Relaxed structures from a DFT study of Ru(acac)2(CO)2 adsorbed on Ru(0001) precovered with 12.6 Si per nm²

They can include metastable forms and reference structures, such as a clean host or a free molecule. Learned potentials proposed many of the starting structures, and made any amorphous part.

A slab (C12H14O6Ru101Si20), relaxed in rev-vdW-DF2 with the first 50 atoms held:
153
Lattice="13.5531 0 0 -6.7765 11.7373 0 0 0 30" pbc="T T F"
Ru 0 1.565 6
Ru 2.711 1.565 6
Ru 5.421 1.565 6
Ru 8.132 1.565 6
Ru 10.842 1.565 6
Ru -1.355 3.912 6
Ru 1.355 3.912 6
Ru 4.066 3.912 6
Ru 6.777 3.912 6
Ru 9.487 3.912 6
Ru -2.711 6.26 6
Ru 0 6.26 6
Ru 2.711 6.26 6
Ru 5.421 6.26 6
Ru 8.132 6.26 6
Ru -4.066 8.607 6
Ru -1.355 8.607 6
Ru 1.355 8.607 6
Ru 4.066 8.607 6
Ru 6.776 8.607 6
Ru -5.421 10.955 6
Ru -2.711 10.955 6
Ru 0 10.955 6
Ru 2.711 10.955 6
Ru 5.421 10.955 6
Ru 1.355 0.782 8.138
Ru 4.066 0.782 8.138
Ru 6.777 0.782 8.138
Ru 9.487 0.782 8.138
Ru 12.198 0.782 8.138
Ru 0 3.13 8.138
Ru 2.711 3.13 8.138
Ru 5.421 3.13 8.138
Ru 8.132 3.13 8.138
Ru 10.843 3.13 8.138
Ru -1.355 5.477 8.138
Ru 1.355 5.477 8.138
Ru 4.066 5.477 8.138
Ru 6.777 5.477 8.138
Ru 9.487 5.477 8.138
Ru -2.711 7.825 8.138
Ru 0 7.825 8.138
Ru 2.711 7.825 8.138
Ru 5.421 7.825 8.138
Ru 8.132 7.825 8.138
Ru -4.066 10.172 8.138
Ru -1.355 10.172 8.138
Ru 1.355 10.172 8.138
Ru 4.066 10.172 8.138
Ru 6.777 10.172 8.138
Ru 0.002 1.556 10.25
Ru 5.422 1.589 10.228
Ru -1.356 3.913 10.242
Ru 1.363 3.916 10.246
Ru 9.482 3.916 10.247
Ru 5.422 6.241 10.248
Ru 2.712 6.261 10.24
Ru 8.132 6.258 10.238
Ru -4.055 8.619 10.227
Ru 1.348 8.619 10.227
Ru 4.065 8.606 10.238
Ru 6.78 8.605 10.237
Ru -2.687 10.925 10.248
Ru -0.022 10.924 10.247
Ru 5.422 10.961 10.237
Ru 2.713 1.574 10.251
Ru 8.128 1.574 10.252
Ru 10.842 1.558 10.25
Ru 4.091 3.895 10.252
Ru 6.755 3.898 10.251
Ru -2.716 6.275 10.265
Ru 0.006 6.273 10.262
Ru -1.356 8.639 10.263
Ru -5.407 10.955 10.255
Ru 2.697 10.955 10.254
Ru 4.071 0.803 12.313
Ru 6.777 0.799 12.316
Ru 5.426 7.814 12.343
Ru 1.341 0.789 12.394
Ru 9.509 0.787 12.392
Ru 12.201 0.764 12.432
Ru 0.027 3.143 12.362
Ru 2.714 3.099 12.379
Ru 8.135 3.101 12.382
Ru 10.822 3.142 12.365
Ru -1.352 5.455 12.356
Ru 1.343 5.495 12.406
Ru 4.086 5.464 12.369
Ru 6.762 5.465 12.367
Ru 9.503 5.494 12.414
Ru -2.75 7.827 12.396
Ru 0.044 7.826 12.392
Ru 2.722 7.819 12.37
Ru 8.128 7.82 12.361
Ru -4.067 10.151 12.389
Ru 1.364 10.153 12.391
Ru 4.074 10.167 12.357
Ru 6.775 10.169 12.359
Ru 5.423 3.117 12.925
Ru -1.351 10.174 12.911
Si -3.008 11.255 14.345
Si 3.791 2.057 14.392
Si 7.057 2.055 14.391
Si 1.35 2.657 14.427
Si 9.499 2.66 14.43
Si -2.558 4.587 14.408
Si -0.114 4.599 14.405
Si 5.429 5.051 14.404
Si 3.181 6.444 14.421
Si 7.701 6.431 14.408
Si -1.347 8.228 14.359
Si 4.192 8.64 14.371
Si 6.678 8.63 14.368
Si -5.433 10.592 14.422
Si 2.726 10.586 14.422
Si 0.297 11.251 14.354
Si -0.045 0.755 14.521
Si 10.885 0.754 14.516
Si -3.469 6.777 14.512
Si 0.802 6.795 14.502
H -1.306 3.132 16.673
H -3.498 9.793 16.935
H -4.357 8.219 17.041
H 1.818 8.134 17.148
H 1.076 9.763 17.111
H -1.216 9.711 17.254
C -3.745 8.95 17.594
H 11.552 1.811 17.67
C -1.354 2.697 17.684
C 1.265 8.883 17.738
H -0.328 2.392 17.946
C -1.247 8.808 17.866
C -2.52 8.274 18.147
C -0.007 8.268 18.261
H -4.362 9.316 18.43
O -1.172 4.846 18.617
H 1.911 9.165 18.583
C -1.823 3.742 18.66
O -2.755 7.234 18.852
O 0.18 7.274 19.045
H 10.18 2.475 19.376
C 10.66 3.441 19.517
Ru -1.338 6.323 20.069
C 10.122 4.268 20.518
O -2.967 5.397 20.909
H 8.583 2.812 20.994
H 8.051 4.518 20.97
C 8.874 3.839 21.243
C -0.128 5.423 21.166
C -1.446 7.703 21.32
O 0.626 4.868 21.842
O -1.513 8.554 22.099
H 9.024 3.931 22.327

A slab (C12H14O6Ru101Si20), relaxed in rev-vdW-DF2 with the first 50 atoms held:
153
Lattice="13.5531 0 0 -6.7765 11.7373 0 0 0 30" pbc="T T F"
Ru 0 1.565 6
Ru 2.711 1.565 6
Ru 5.421 1.565 6
Ru 8.132 1.565 6
Ru 10.842 1.565 6
Ru -1.355 3.912 6
Ru 1.355 3.912 6
Ru 4.066 3.912 6
Ru 6.777 3.912 6
Ru 9.487 3.912 6
Ru -2.711 6.26 6
Ru 0 6.26 6
Ru 2.711 6.26 6
Ru 5.421 6.26 6
Ru 8.132 6.26 6
Ru -4.066 8.607 6
Ru -1.355 8.607 6
Ru 1.355 8.607 6
Ru 4.066 8.607 6
Ru 6.776 8.607 6
Ru -5.421 10.955 6
Ru -2.711 10.955 6
Ru 0 10.955 6
Ru 2.711 10.955 6
Ru 5.421 10.955 6
Ru 1.355 0.782 8.138
Ru 4.066 0.782 8.138
Ru 6.777 0.782 8.138
Ru 9.487 0.782 8.138
Ru 12.198 0.782 8.138
Ru 0 3.13 8.138
Ru 2.711 3.13 8.138
Ru 5.421 3.13 8.138
Ru 8.132 3.13 8.138
Ru 10.843 3.13 8.138
Ru -1.355 5.477 8.138
Ru 1.355 5.477 8.138
Ru 4.066 5.477 8.138
Ru 6.777 5.477 8.138
Ru 9.487 5.477 8.138
Ru -2.711 7.825 8.138
Ru 0 7.825 8.138
Ru 2.711 7.825 8.138
Ru 5.421 7.825 8.138
Ru 8.132 7.825 8.138
Ru -4.066 10.172 8.138
Ru -1.355 10.172 8.138
Ru 1.355 10.172 8.138
Ru 4.066 10.172 8.138
Ru 6.777 10.172 8.138
Ru 0.012 1.562 10.237
Ru 2.712 1.573 10.25
Ru 5.427 1.591 10.217
Ru 8.128 1.569 10.241
Ru 10.842 1.566 10.241
Ru 4.089 3.893 10.244
Ru 9.485 3.913 10.243
Ru 2.716 6.255 10.232
Ru 8.136 6.256 10.217
Ru -4.055 8.616 10.213
Ru 1.357 8.621 10.233
Ru -2.69 10.921 10.241
Ru -0.037 10.932 10.22
Ru 2.724 10.944 10.236
Ru -1.36 3.919 10.255
Ru 1.357 3.919 10.253
Ru 6.759 3.893 10.252
Ru -2.706 6.264 10.261
Ru 0.004 6.262 10.259
Ru 5.423 6.251 10.265
Ru -1.363 8.634 10.256
Ru 4.086 8.624 10.27
Ru 6.756 8.604 10.254
Ru 5.397 10.946 10.261
Ru -5.417 10.958 10.257
Ru 4.084 0.804 12.295
Ru 6.775 0.779 12.302
Ru 9.536 0.798 12.343
Ru 8.144 7.823 12.317
Ru 1.351 10.202 12.33
Ru 1.356 0.786 12.409
Ru 12.211 0.784 12.365
Ru 0.026 3.14 12.383
Ru 2.726 3.104 12.376
Ru 8.143 3.069 12.382
Ru 10.815 3.151 12.417
Ru 4.093 5.446 12.358
Ru -1.357 5.478 12.426
Ru 1.345 5.504 12.394
Ru 6.778 5.458 12.363
Ru 9.468 5.483 12.374
Ru -2.755 7.831 12.377
Ru 0.028 7.821 12.376
Ru 2.698 7.807 12.374
Ru -4.074 10.154 12.363
Ru 6.78 10.164 12.372
Ru 5.401 7.814 12.476
Ru 4.027 10.185 12.744
Ru -1.375 10.167 12.849
Ru 5.45 3.101 12.936
Si 8.018 6.287 14.301
Si -2.972 11.239 14.32
Si 0.31 11.171 14.324
Si 10.932 0.244 14.397
Si 3.812 2.038 14.377
Si 7.093 1.974 14.395
Si 9.561 2.3 14.353
Si 1.41 2.576 14.435
Si 0.271 4.662 14.426
Si 5.563 5.008 14.406
Si -3.007 6.414 14.404
Si 3.807 6.739 14.383
Si 1.271 7.081 14.408
Si -1.312 8.24 14.355
Si 7.095 8.573 14.404
Si 2.259 9.448 14.403
Si -5.355 10.668 14.436
Si -0.108 0.746 14.502
Si -2.07 4.237 14.524
Si 4.764 8.9 14.698
H 2.92 4.418 16.285
O 8.587 4.282 16.818
H -1.847 11.204 17.039
C 2.812 4.706 17.343
H 2.25 5.645 17.405
C 7.805 3.916 17.593
H -0.214 10.788 17.593
H 2.237 3.901 17.829
O 4.879 3.731 17.87
C -1.218 11.067 17.938
C 4.169 4.794 17.983
O 6.426 1.49 18.2
H -1.651 10.256 18.537
C 4.545 5.975 18.64
H 3.846 6.808 18.579
C 5.611 0.631 18.695
Ru 6.623 3.406 18.932
C 5.711 6.191 19.393
H 6.796 8.029 19.434
O 6.63 5.337 19.656
C 4.783 0.796 19.819
H 5.084 8.206 19.908
C 8.093 2.945 19.988
C 5.963 7.556 19.979
H -2.611 11.678 20.088
O 5.285 3.044 20.471
C 4.652 1.94 20.621
O 8.998 2.654 20.645
H 6.273 7.458 21.029
H 2.976 2.755 21.667
C 3.691 1.927 21.781
H 3.143 0.982 21.86
H 4.244 2.108 22.714

A slab (C12H14O6Ru101Si20), relaxed in rev-vdW-DF2 with the first 50 atoms held:
153
Lattice="13.5531 0 0 -6.7765 11.7373 0 0 0 30" pbc="T T F"
Ru 0 1.565 6
Ru 2.711 1.565 6
Ru 5.421 1.565 6
Ru 8.132 1.565 6
Ru 10.842 1.565 6
Ru -1.355 3.912 6
Ru 1.355 3.912 6
Ru 4.066 3.912 6
Ru 6.777 3.912 6
Ru 9.487 3.912 6
Ru -2.711 6.26 6
Ru 0 6.26 6
Ru 2.711 6.26 6
Ru 5.421 6.26 6
Ru 8.132 6.26 6
Ru -4.066 8.607 6
Ru -1.355 8.607 6
Ru 1.355 8.607 6
Ru 4.066 8.607 6
Ru 6.776 8.607 6
Ru -5.421 10.955 6
Ru -2.711 10.955 6
Ru 0 10.955 6
Ru 2.711 10.955 6
Ru 5.421 10.955 6
Ru 1.355 0.782 8.138
Ru 4.066 0.782 8.138
Ru 6.777 0.782 8.138
Ru 9.487 0.782 8.138
Ru 12.198 0.782 8.138
Ru 0 3.13 8.138
Ru 2.711 3.13 8.138
Ru 5.421 3.13 8.138
Ru 8.132 3.13 8.138
Ru 10.843 3.13 8.138
Ru -1.355 5.477 8.138
Ru 1.355 5.477 8.138
Ru 4.066 5.477 8.138
Ru 6.777 5.477 8.138
Ru 9.487 5.477 8.138
Ru -2.711 7.825 8.138
Ru 0 7.825 8.138
Ru 2.711 7.825 8.138
Ru 5.421 7.825 8.138
Ru 8.132 7.825 8.138
Ru -4.066 10.172 8.138
Ru -1.355 10.172 8.138
Ru 1.355 10.172 8.138
Ru 4.066 10.172 8.138
Ru 6.777 10.172 8.138
Ru 0.002 1.556 10.25
Ru 5.422 1.589 10.226
Ru 10.842 1.558 10.25
Ru -1.355 3.914 10.242
Ru 1.363 3.916 10.247
Ru 9.481 3.916 10.246
Ru 5.423 6.242 10.248
Ru 2.712 6.26 10.239
Ru 8.132 6.258 10.239
Ru -4.055 8.618 10.228
Ru 1.348 8.619 10.227
Ru 4.065 8.607 10.239
Ru 6.78 8.605 10.236
Ru -2.687 10.924 10.248
Ru -0.022 10.924 10.247
Ru 5.422 10.961 10.238
Ru 2.712 1.574 10.251
Ru 8.128 1.573 10.252
Ru 4.091 3.894 10.251
Ru 6.755 3.898 10.251
Ru -2.716 6.274 10.265
Ru 0.007 6.272 10.261
Ru -1.357 8.639 10.264
Ru -5.407 10.956 10.256
Ru 2.698 10.955 10.255
Ru 4.071 0.805 12.311
Ru 6.777 0.8 12.314
Ru 5.426 7.814 12.343
Ru 1.341 0.788 12.396
Ru 9.51 0.789 12.391
Ru 12.199 0.764 12.432
Ru 0.025 3.143 12.364
Ru 2.714 3.1 12.38
Ru 8.134 3.101 12.381
Ru 10.822 3.143 12.362
Ru -1.352 5.456 12.356
Ru 1.343 5.496 12.412
Ru 4.089 5.461 12.365
Ru 6.762 5.465 12.369
Ru 9.503 5.495 12.414
Ru -2.748 7.827 12.4
Ru 0.043 7.827 12.39
Ru 2.721 7.819 12.366
Ru 8.128 7.82 12.361
Ru -4.067 10.151 12.388
Ru 1.366 10.153 12.392
Ru 4.072 10.169 12.363
Ru 6.774 10.169 12.357
Ru 5.425 3.116 12.926
Ru -1.351 10.178 12.907
Si 0.301 11.249 14.348
Si -3.012 11.257 14.341
Si 3.793 2.056 14.392
Si 7.059 2.051 14.391
Si 9.504 2.642 14.421
Si 1.354 2.676 14.429
Si -2.558 4.58 14.408
Si -0.118 4.606 14.409
Si 5.429 5.05 14.407
Si 3.169 6.43 14.407
Si 7.7 6.434 14.412
Si -1.341 8.239 14.367
Si 4.187 8.625 14.372
Si 6.676 8.635 14.365
Si -5.438 10.613 14.413
Si 2.721 10.563 14.44
Si 10.885 0.729 14.52
Si -0.048 0.777 14.521
Si -3.471 6.771 14.514
Si 0.794 6.809 14.507
H -3.006 9.004 16.681
H -4.776 8.982 17.023
H -0.536 2.65 17.094
H 11.289 3.125 17.224
C -3.774 9.064 17.466
H 1.025 4.298 17.559
H 2.738 5.822 17.631
H 2.143 7.506 17.701
C -1.311 3.036 17.768
H -3.687 10.058 17.936
C 0.349 4.886 18.18
C 2.226 6.56 18.26
C -0.944 4.367 18.372
C -3.52 8.006 18.509
H 12.081 2.31 18.581
C 0.849 6.104 18.674
O -2.285 7.726 18.7
H 7.949 7.756 18.85
O -1.882 4.921 19.043
H 2.829 6.765 19.156
C 8.938 7.452 19.19
O 0.259 6.911 19.475
Ru -1.606 6.562 20.28
C 8.982 6.554 20.27
H 6.813 6.452 20.356
H 7.673 4.913 20.66
C 7.694 6.001 20.825
O -3.525 6.133 20.878
C -1.479 8.061 21.383
C -0.903 5.499 21.642
H 7.659 6.163 21.911
O -1.402 8.991 22.064
O -0.465 4.841 22.485

A slab (C12H14O6Ru101Si20), relaxed in rev-vdW-DF2 with the first 50 atoms held:
153
Lattice="13.5531 0 0 -6.7765 11.7373 0 0 0 30" pbc="T T F"
Ru 0 1.565 6
Ru 2.711 1.565 6
Ru 5.421 1.565 6
Ru 8.132 1.565 6
Ru 10.842 1.565 6
Ru -1.355 3.912 6
Ru 1.355 3.912 6
Ru 4.066 3.912 6
Ru 6.777 3.912 6
Ru 9.487 3.912 6
Ru -2.711 6.26 6
Ru 0 6.26 6
Ru 2.711 6.26 6
Ru 5.421 6.26 6
Ru 8.132 6.26 6
Ru -4.066 8.607 6
Ru -1.355 8.607 6
Ru 1.355 8.607 6
Ru 4.066 8.607 6
Ru 6.776 8.607 6
Ru -5.421 10.955 6
Ru -2.711 10.955 6
Ru 0 10.955 6
Ru 2.711 10.955 6
Ru 5.421 10.955 6
Ru 1.355 0.782 8.138
Ru 4.066 0.782 8.138
Ru 6.777 0.782 8.138
Ru 9.487 0.782 8.138
Ru 12.198 0.782 8.138
Ru 0 3.13 8.138
Ru 2.711 3.13 8.138
Ru 5.421 3.13 8.138
Ru 8.132 3.13 8.138
Ru 10.843 3.13 8.138
Ru -1.355 5.477 8.138
Ru 1.355 5.477 8.138
Ru 4.066 5.477 8.138
Ru 6.777 5.477 8.138
Ru 9.487 5.477 8.138
Ru -2.711 7.825 8.138
Ru 0 7.825 8.138
Ru 2.711 7.825 8.138
Ru 5.421 7.825 8.138
Ru 8.132 7.825 8.138
Ru -4.066 10.172 8.138
Ru -1.355 10.172 8.138
Ru 1.355 10.172 8.138
Ru 4.066 10.172 8.138
Ru 6.777 10.172 8.138
Ru 0.012 1.563 10.236
Ru 2.711 1.575 10.247
Ru 5.429 1.59 10.217
Ru 8.127 1.569 10.241
Ru 10.841 1.566 10.241
Ru 4.089 3.893 10.244
Ru 9.485 3.913 10.242
Ru 2.717 6.256 10.231
Ru 8.136 6.258 10.217
Ru -4.057 8.615 10.213
Ru 1.359 8.624 10.233
Ru -2.691 10.918 10.241
Ru -0.037 10.932 10.221
Ru 2.724 10.944 10.24
Ru -1.358 3.918 10.256
Ru 1.355 3.917 10.255
Ru 6.758 3.893 10.253
Ru -2.705 6.264 10.261
Ru 0.004 6.262 10.257
Ru 5.423 6.252 10.262
Ru -1.364 8.634 10.256
Ru 4.086 8.624 10.271
Ru 6.758 8.602 10.254
Ru 5.397 10.946 10.258
Ru -5.415 10.959 10.258
Ru 4.084 0.803 12.289
Ru 6.776 0.778 12.306
Ru 9.536 0.803 12.349
Ru 8.144 7.821 12.325
Ru 1.347 10.204 12.335
Ru 1.36 0.783 12.403
Ru 12.209 0.785 12.36
Ru 0.027 3.136 12.399
Ru 2.722 3.105 12.376
Ru 8.143 3.071 12.382
Ru 10.815 3.152 12.413
Ru 4.091 5.449 12.357
Ru -1.354 5.481 12.428
Ru 1.345 5.505 12.385
Ru 6.779 5.461 12.36
Ru 9.466 5.483 12.372
Ru -2.756 7.831 12.378
Ru 0.03 7.822 12.37
Ru 2.7 7.808 12.377
Ru -4.075 10.153 12.364
Ru 6.778 10.163 12.364
Ru 5.401 7.815 12.474
Ru 4.027 10.188 12.742
Ru 5.446 3.103 12.923
Ru -1.379 10.167 12.859
Si 8.018 6.278 14.312
Si -1.301 8.225 14.346
Si 0.298 11.172 14.338
Si -2.982 11.25 14.32
Si 10.936 0.251 14.394
Si 3.811 2.035 14.365
Si 7.087 1.985 14.391
Si 9.565 2.322 14.36
Si 0.29 4.691 14.434
Si 5.567 5.007 14.398
Si -2.989 6.396 14.393
Si 3.798 6.726 14.392
Si 1.272 7.086 14.41
Si 7.098 8.599 14.397
Si 2.262 9.45 14.404
Si -5.38 10.724 14.42
Si -0.108 0.824 14.487
Si 1.435 2.626 14.472
Si -2.045 4.22 14.52
Si 4.762 8.889 14.689
H -3.976 9.172 16.459
H 2.849 4.626 16.8
H 4.343 3.661 17.072
H -2.358 9.295 17.18
H -1.3 2.783 17.305
H 0.805 3.733 17.42
C -3.392 8.971 17.374
C 3.43 4.059 17.54
H 12.13 1.013 17.574
H -3.41 7.89 17.564
C -1.094 1.968 18.01
C 1.242 2.904 17.976
C 2.637 2.931 18.15
H 3.752 4.749 18.337
C 0.363 1.881 18.381
O -3.783 11.033 18.443
C -3.968 9.766 18.517
O 3.348 2.086 18.799
H 11.867 2.127 18.925
O 0.684 0.848 19.063
H 8.798 8.005 19.409
C -4.656 9.082 19.531
Ru 2.528 0.609 19.988
C -5.264 9.642 20.666
C 4.167 0.282 20.816
O -5.207 10.865 21.04
O 5.185 0.085 21.325
C 2.105 1.848 21.316
H 7.514 7.709 21.285
C 7.476 8.763 21.581
H 6.43 9.104 21.569
O 1.846 2.611 22.144
H 7.837 8.87 22.614
